Relaxed structures: In0.3125Ga0.6875As/In0.125Al0.875As0.25P0.75 on In0.25Ga0.75As(001)

Each layer is strained to the substrate's lattice, and an alloy is one quasirandom cell.

Bulk In0.125Al0.875As0.25P0.75, strained in its (001) plane (14 Al, 4 As, 2 In and 12 P atoms), relaxed in r2SCAN+rVV10:
32
Lattice="8.1459 0 0 0 8.1459 0 0 0 10.7085" pbc="T T T"
Al 4.081 4.097 0.643
Al 4.088 8.129 0.566
Al 8.126 8.134 0.568
In 8.132 4.088 0.655
As 2.038 8.037 1.911
P 2.141 4.18 1.992
As 6.101 8.14 2
P 5.999 4.081 2.079
In 2.09 2.063 3.359
Al 6.048 2.068 3.377
Al 2.057 6.074 3.395
Al 6.088 6.079 3.406
P 0.007 6.085 4.697
P 4.066 6.1 4.728
P 4.162 2.046 4.815
As 8.056 2.053 4.784
Al 0.032 8.085 6.046
Al 4.047 8.129 6.02
Al 4.085 4.09 6.077
Al 8.14 4.129 6.102
P 2.044 4.08 7.377
P 6.107 4.09 7.395
P 2.056 8.139 7.352
As 6.094 8.128 7.372
Al 2.051 2.032 8.667
Al 6.096 2.07 8.7
Al 2.06 6.115 8.672
Al 6.091 6.076 8.707
P 0.006 1.964 9.938
P 8.144 6.186 9.915
P 4.067 2.059 10.021
P 4.08 6.091 9.999

A superlattice of the two layers (20 Al, 31 As, 15 Ga, 13 In and 17 P atoms), relaxed in r2SCAN:
96
Lattice="8.1459 0 0 0 8.1459 0 0 0 33.5234" pbc="T T T"
Ga 4.07 4.12 0.796
In 0.018 4.152 0.819
In 0.018 8.056 0.775
In 4.07 8.11 0.797
As 2.139 4.082 2.338
As 6.016 4.193 2.263
As 6.123 8.029 2.342
As 2.038 8.141 2.412
In 6.106 2.057 3.737
Ga 2.055 2.052 3.764
Ga 2.062 6.097 3.767
Ga 6.089 6.092 3.765
As 8.135 6.093 5.128
As 0.091 2.044 5.227
As 3.994 2.033 5.244
As 4.089 6.109 5.164
Ga 0.001 4.1 6.558
Ga 4.076 4.097 6.565
Ga 0 8.111 6.565
Ga 4.075 8.117 6.572
As 2.036 4.168 7.898
As 2.047 8.045 7.927
As 6.097 0.002 7.983
As 6.113 4.071 7.954
In 2.051 2.05 9.385
Ga 6.095 2.057 9.378
Ga 2.05 6.088 9.362
Ga 6.098 6.091 9.365
As 0.014 6.109 10.703
As 8.047 2.032 10.818
As 4.059 6.015 10.77
As 4.169 2.142 10.886
In 0.011 4.108 12.349
Ga 4.074 4.115 12.332
In 4.067 8.116 12.303
In 0.012 8.107 12.358
As 6.014 4.182 13.805
As 2.139 4.073 13.87
As 6.086 8.048 13.885
As 2.068 0.012 13.952
Ga 2.086 2.058 15.319
In 6.066 2.061 15.307
Ga 2.078 6.1 15.291
Ga 6.069 6.097 15.29
As 8.133 6.166 16.608
As 0.094 1.98 16.73
As 4.087 6.093 16.73
As 3.983 2.066 16.869
Al 4.071 8.107 18.126
Al 8.141 8.109 18.094
Al 4.073 4.126 18.211
In 8.132 4.114 18.201
P 2.133 4.205 19.544
As 2.028 8.006 19.463
As 6.108 8.134 19.519
P 6.002 4.087 19.617
In 2.085 2.06 20.866
Al 6.048 2.066 20.892
Al 6.089 6.082 20.934
Al 2.051 6.07 20.956
P 8.143 6.085 22.224
P 4.159 2.044 22.318
As 8.055 2.053 22.289
P 4.071 6.101 22.253
Al 0.028 8.088 23.546
Al 4.046 8.133 23.523
Al 4.085 4.086 23.58
Al 8.135 4.124 23.603
P 2.051 8.14 24.836
P 2.039 4.078 24.865
P 6.107 4.086 24.887
As 6.094 8.13 24.859
Al 2.044 2.028 26.14
Al 2.053 6.118 26.145
Al 6.098 2.067 26.175
Al 6.094 6.077 26.182
P 0.003 1.954 27.407
P 4.076 6.092 27.449
P 8.142 6.193 27.39
P 4.065 2.055 27.466
Al 4.088 8.131 28.708
Al 4.077 4.092 28.776
In 8.13 4.082 28.812
Al 8.119 8.136 28.756
P 2.148 4.165 30.12
As 2.059 8.046 30.062
P 5.987 4.077 30.201
As 6.07 8.144 30.165
In 2.121 2.067 31.512
Al 6.018 2.09 31.517
Al 2.075 6.061 31.5
Al 6.064 6.058 31.528
P 0.016 6.083 32.706
As 8.046 2.049 32.849
P 4.051 6.017 32.858
P 4.171 2.137 32.997
